Relaxed point defects in K2HgSe (Fm-3m)

Each is one defect in a periodic cell, named by the atoms that it adds and removes. Nearby atoms may have rearranged, and its site needn't be the most stable one. Unless it was free, the lattice is the bulk crystal's, which may come from another functional.

One Se vacancy (Hg16K32Se15), relaxed in r2SCAN+rVV10:
63
Lattice="-7.8529 7.8529 -7.8529 7.8529 7.8529 -7.8529 7.8529 -7.8529 -7.8529" pbc="T T T"
K 5.9 5.9 -17.667
Se 3.939 3.939 -15.706
Hg 7.853 3.926 -15.706
Hg 3.926 7.853 -15.706
K 5.892 1.953 -13.753
K 9.814 1.953 -13.753
K 1.953 5.892 -13.753
K 1.953 9.814 -13.753
K 2.031 2.031 -13.675
K 5.9 5.9 -13.745
Hg 0 0 -11.889
Se 3.939 0 -11.767
Hg 7.853 0 -11.779
Se 11.767 0 -11.767
Se 0 3.939 -11.767
Hg 3.926 3.926 -11.779
Se 7.853 3.914 -11.792
Hg 0 7.853 -11.779
Se 3.914 7.853 -11.792
Se 0 11.767 -11.767
K 5.822 5.822 -9.884
K 1.953 -1.953 -9.814
K 5.9 -1.961 -9.806
K 9.806 -1.961 -9.806
K -1.953 1.953 -9.814
K 1.953 1.953 -9.814
K 5.9 1.961 -9.806
K 9.806 1.961 -9.806
K -1.961 5.9 -9.806
K 1.961 5.9 -9.806
K -1.961 9.806 -9.806
K 1.961 9.806 -9.806
Hg 7.853 -4.036 -7.853
Se 3.914 -3.914 -7.853
Se 0 0 -7.853
Hg 3.926 0 -7.853
Se 7.853 0 -7.853
Se -3.914 3.914 -7.853
Hg 0 3.926 -7.853
Se 3.914 3.914 -7.853
Hg 7.853 4.036 -7.853
Hg -4.036 7.853 -7.853
Se 0 7.853 -7.853
Hg 4.036 7.853 -7.853
K 1.953 -1.953 -5.892
K 5.9 -1.961 -5.9
K -1.953 1.953 -5.892
K 1.953 1.953 -5.892
K 5.9 1.961 -5.9
K -1.961 5.9 -5.9
K 1.961 5.9 -5.9
K 5.822 -5.822 -5.822
K -5.822 5.822 -5.822
K 5.822 5.822 -5.822
Hg 3.926 -3.926 -3.926
Se 3.939 0 -3.939
Hg -3.926 3.926 -3.926
Se 0 3.939 -3.939
Hg 3.926 3.926 -3.926
Hg 0 0 -3.817
K 2.031 -2.031 -2.031
K -2.031 2.031 -2.031
K 2.031 2.031 -2.031
